Relaxed structures: Fm-3m Na2O(110) on P63/mmc CuAlO2(10-10)

3 cells of Na2O(110) on 2 of CuAlO2(10-10), with [001] along [1-210]; the film is strained by +3.8% and −2.5% in the plane and +0.5% along its normal. The learned potential PET-MAD placed the film on the substrate, for up to three pairs of terminations. DFT then relaxed up to 6 Å on each side of the interface, with the rest of the substrate held and the rest of the film rigid, and the same atoms of each slab alone.

The interface (32 Al, 32 Cu, 60 Na and 94 O atoms), relaxed in r2SCAN+rVV10:
218
Lattice="5.667 0 0 0 11.297 0 0 0 51.2" pbc="T T F"
Cu 0 2.819 6.625
Cu 2.834 2.819 6.625
O 0 0.961 6.654
O 2.833 0.961 6.654
O 2.831 4.678 6.655
O 5.665 4.678 6.655
Al 1.416 0.203 7.472
Al 4.25 0.203 7.472
Al 1.415 5.437 7.472
Al 4.249 5.437 7.472
O 2.831 6.596 8.182
O 5.665 6.596 8.182
O 2.833 10.343 8.184
O 5.666 10.343 8.184
Cu 2.831 8.469 8.282
Cu 5.665 8.469 8.282
O 1.417 0.965 9.16
O 4.251 0.965 9.16
Cu 1.416 2.822 9.158
Cu 4.249 2.822 9.158
O 1.416 4.679 9.16
O 4.249 4.679 9.16
Al 2.833 5.67 9.918
Al 5.666 5.67 9.918
Al 0 11.273 9.919
Al 2.833 11.273 9.919
O 1.416 6.624 10.731
O 4.25 6.624 10.731
Cu 1.418 8.472 10.723
Cu 4.251 8.472 10.723
O 1.417 10.319 10.732
O 4.251 10.319 10.732
O 0 0.956 11.564
O 2.834 0.956 11.564
Cu 0.001 2.824 11.561
Cu 2.834 2.824 11.561
O 2.833 4.691 11.563
O 5.666 4.691 11.563
Al 1.417 0 12.381
Al 4.25 0 12.381
Al 1.417 5.649 12.381
Al 4.25 5.649 12.381
O 0 6.611 13.199
O 2.834 6.611 13.199
Cu 0 8.473 13.199
Cu 2.834 8.473 13.199
O 0 10.334 13.199
O 2.834 10.334 13.199
O 1.417 0.963 14.017
O 4.25 0.963 14.017
Cu 1.417 2.824 14.017
Cu 4.25 2.824 14.017
O 1.417 4.686 14.017
O 4.25 4.686 14.017
Al 0 0 14.835
Al 2.834 0 14.835
Al 0 5.649 14.835
Al 2.834 5.649 14.835
O 1.417 6.611 15.653
O 4.25 6.611 15.653
Cu 1.417 8.473 15.653
Cu 4.25 8.473 15.653
O 1.417 10.334 15.653
O 4.25 10.334 15.653
O 0 0.963 16.471
O 2.834 0.963 16.471
Cu 0 2.824 16.471
Cu 2.834 2.824 16.471
O 0 4.686 16.471
O 2.834 4.686 16.471
Al 1.417 0 17.288
Al 4.25 0 17.288
Al 1.417 5.649 17.288
Al 4.25 5.649 17.288
O 0 6.611 18.107
O 2.834 6.611 18.107
Cu 0 8.473 18.107
Cu 2.834 8.473 18.107
O 0 10.334 18.107
O 2.834 10.334 18.107
O 1.417 0.963 18.924
O 4.25 0.963 18.924
Cu 1.417 2.824 18.924
Cu 4.25 2.824 18.924
O 1.417 4.686 18.924
O 4.25 4.686 18.924
Al 0 0 19.742
Al 2.834 0 19.742
Al 0 5.649 19.742
Al 2.834 5.649 19.742
O 1.413 6.607 20.553
O 4.257 6.607 20.554
Cu 1.406 8.473 20.557
Cu 4.264 8.473 20.552
O 1.413 10.338 20.553
O 4.256 10.34 20.555
O 0.003 0.981 21.386
O 2.833 0.973 21.391
Cu 0.004 2.825 21.365
Cu 2.831 2.825 21.356
O 0.004 4.668 21.386
O 2.833 4.677 21.391
Al 4.283 0.001 22.211
Al 4.283 5.648 22.21
Al 1.39 5.653 22.21
Al 1.39 11.294 22.21
O 2.835 6.626 22.922
Cu 2.863 8.474 22.92
O 2.835 10.322 22.923
O 0.007 6.598 23.009
Cu 5.655 8.474 23.004
O 0.008 10.349 23.009
Cu 1.494 2.825 23.725
Cu 4.179 2.825 23.713
O 1.448 0.978 23.929
O 4.219 0.988 23.895
O 1.449 4.673 23.93
O 4.219 4.662 23.895
Al 2.846 5.849 24.541
Al 2.845 11.099 24.541
Al 5.657 0.163 24.942
Al 5.658 5.489 24.941
Cu 1.442 8.475 25.214
Cu 4.33 8.475 25.33
O 4.231 6.6 25.415
O 4.231 10.349 25.416
O 1.478 6.62 25.464
O 1.478 10.33 25.465
O 5.613 1.075 26.537
Na 1.335 2.826 26.548
O 5.615 4.578 26.537
Na 4.251 2.828 26.587
Na 2.987 6.973 27.243
Na 2.987 9.975 27.243
Na 0.174 6.748 27.298
Na 0.174 10.202 27.299
O 4.599 8.474 27.767
Na 0.858 1.074 28.749
O 2.376 2.827 28.738
Na 0.858 4.58 28.748
Na 3.577 0.901 28.998
Na 3.576 4.753 29.001
O 1.966 6.54 29.205
O 1.965 10.41 29.204
Na 0.526 8.475 29.335
Na 3.301 8.475 29.479
Na 3.459 2.826 30.942
O 4.872 0.992 30.968
Na 0.608 2.827 31.019
O 4.871 4.662 30.969
Na 0.587 6.502 31.043
Na 0.587 10.448 31.043
Na 3.433 6.521 31.094
Na 3.432 10.431 31.094
O 4.837 8.476 31.207
Na 0.602 0.944 33
Na 3.443 0.944 33
O 2.024 2.827 32.999
Na 0.602 4.71 33
Na 3.443 4.71 33
O 2.024 6.592 32.999
Na 0.602 8.476 33
Na 3.443 8.476 33
O 2.024 10.358 32.999
O 4.857 0.944 34.939
Na 0.61 2.827 34.94
Na 3.435 2.827 34.94
O 4.857 4.71 34.939
Na 0.61 6.593 34.94
Na 3.435 6.593 34.94
O 4.857 8.475 34.939
Na 0.61 10.358 34.94
Na 3.435 10.358 34.94
Na 0.602 0.944 36.88
Na 3.443 0.944 36.88
O 2.024 2.827 36.879
Na 0.602 4.71 36.88
Na 3.443 4.71 36.88
O 2.024 6.592 36.879
Na 0.602 8.476 36.88
Na 3.443 8.476 36.88
O 2.024 10.358 36.879
O 4.857 0.944 38.82
Na 0.61 2.827 38.821
Na 3.435 2.827 38.82
O 4.857 4.71 38.82
Na 0.61 6.593 38.821
Na 3.435 6.593 38.82
O 4.857 8.475 38.82
Na 0.61 10.358 38.821
Na 3.435 10.358 38.82
Na 0.609 0.945 40.747
Na 3.443 0.945 40.747
O 2.025 2.828 40.726
Na 0.609 4.711 40.747
Na 3.443 4.711 40.747
O 2.025 6.593 40.726
Na 0.609 8.476 40.747
Na 3.443 8.477 40.747
O 2.025 10.359 40.726
Na 0.603 2.829 42.67
Na 3.436 2.828 42.67
Na 0.603 6.595 42.67
Na 3.436 6.594 42.67
Na 0.603 10.36 42.67
Na 3.436 10.359 42.67
O 4.856 0.946 42.761
O 4.856 4.711 42.761
O 4.856 8.477 42.761
O 2.022 2.83 44.474
O 2.022 6.596 44.474
O 2.022 10.362 44.474
Na 0.728 0.948 44.655
Na 3.323 0.945 44.658
Na 0.728 4.714 44.655
Na 3.323 4.711 44.658
Na 0.728 8.48 44.655
Na 3.323 8.476 44.658

The strained slab of Fm-3m Na2O(110) alone (60 Na and 30 O atoms), relaxed in r2SCAN+rVV10:
90
Lattice="5.667 0 0 0 11.297 0 0 0 30.72" pbc="T T F"
Na 0.531 2.829 6.612
Na 3.602 2.832 6.617
Na 0.531 6.595 6.612
Na 3.602 6.598 6.617
Na 0.531 10.361 6.612
Na 3.602 10.364 6.617
O 4.896 0.949 6.795
O 4.896 4.714 6.795
O 4.896 8.48 6.795
O 2.064 2.83 8.507
O 2.064 6.595 8.507
O 2.064 10.361 8.507
Na 0.642 0.947 8.599
Na 3.483 0.948 8.599
Na 0.642 4.712 8.599
Na 3.483 4.713 8.599
Na 0.642 8.478 8.599
Na 3.483 8.479 8.599
O 4.897 0.946 10.542
Na 0.646 2.829 10.522
Na 3.479 2.83 10.522
O 4.897 4.712 10.542
Na 0.646 6.595 10.522
Na 3.479 6.595 10.522
O 4.897 8.477 10.542
Na 0.646 10.36 10.522
Na 3.479 10.361 10.522
Na 0.641 0.946 12.45
Na 3.482 0.946 12.45
O 2.063 2.828 12.449
Na 0.641 4.711 12.45
Na 3.482 4.711 12.45
O 2.063 6.594 12.449
Na 0.641 8.477 12.45
Na 3.482 8.477 12.45
O 2.063 10.36 12.449
O 4.896 0.945 14.389
Na 0.648 2.828 14.39
Na 3.474 2.828 14.39
O 4.896 4.711 14.389
Na 0.648 6.594 14.39
Na 3.474 6.594 14.39
O 4.896 8.477 14.389
Na 0.648 10.36 14.39
Na 3.474 10.36 14.39
Na 0.641 0.946 16.33
Na 3.482 0.946 16.33
O 2.063 2.828 16.329
Na 0.641 4.711 16.33
Na 3.482 4.711 16.33
O 2.063 6.594 16.329
Na 0.641 8.477 16.33
Na 3.482 8.477 16.33
O 2.063 10.36 16.329
O 4.896 0.945 18.27
Na 0.648 2.828 18.27
Na 3.474 2.828 18.27
O 4.896 4.711 18.27
Na 0.648 6.594 18.27
Na 3.474 6.594 18.27
O 4.896 8.477 18.27
Na 0.648 10.36 18.27
Na 3.474 10.36 18.27
Na 0.647 0.946 20.197
Na 3.482 0.947 20.197
O 2.063 2.829 20.175
Na 0.647 4.712 20.197
Na 3.482 4.712 20.197
O 2.063 6.595 20.175
Na 0.647 8.478 20.197
Na 3.482 8.478 20.197
O 2.063 10.36 20.175
Na 0.642 2.83 22.12
Na 3.474 2.829 22.12
Na 0.642 6.596 22.12
Na 3.474 6.595 22.12
Na 0.642 10.362 22.12
Na 3.474 10.361 22.12
O 4.895 0.947 22.211
O 4.895 4.713 22.211
O 4.895 8.478 22.211
O 2.06 2.832 23.924
O 2.06 6.598 23.924
O 2.06 10.363 23.924
Na 0.767 0.95 24.105
Na 3.362 0.946 24.108
Na 0.767 4.715 24.105
Na 3.362 4.712 24.108
Na 0.767 8.481 24.105
Na 3.362 8.478 24.108
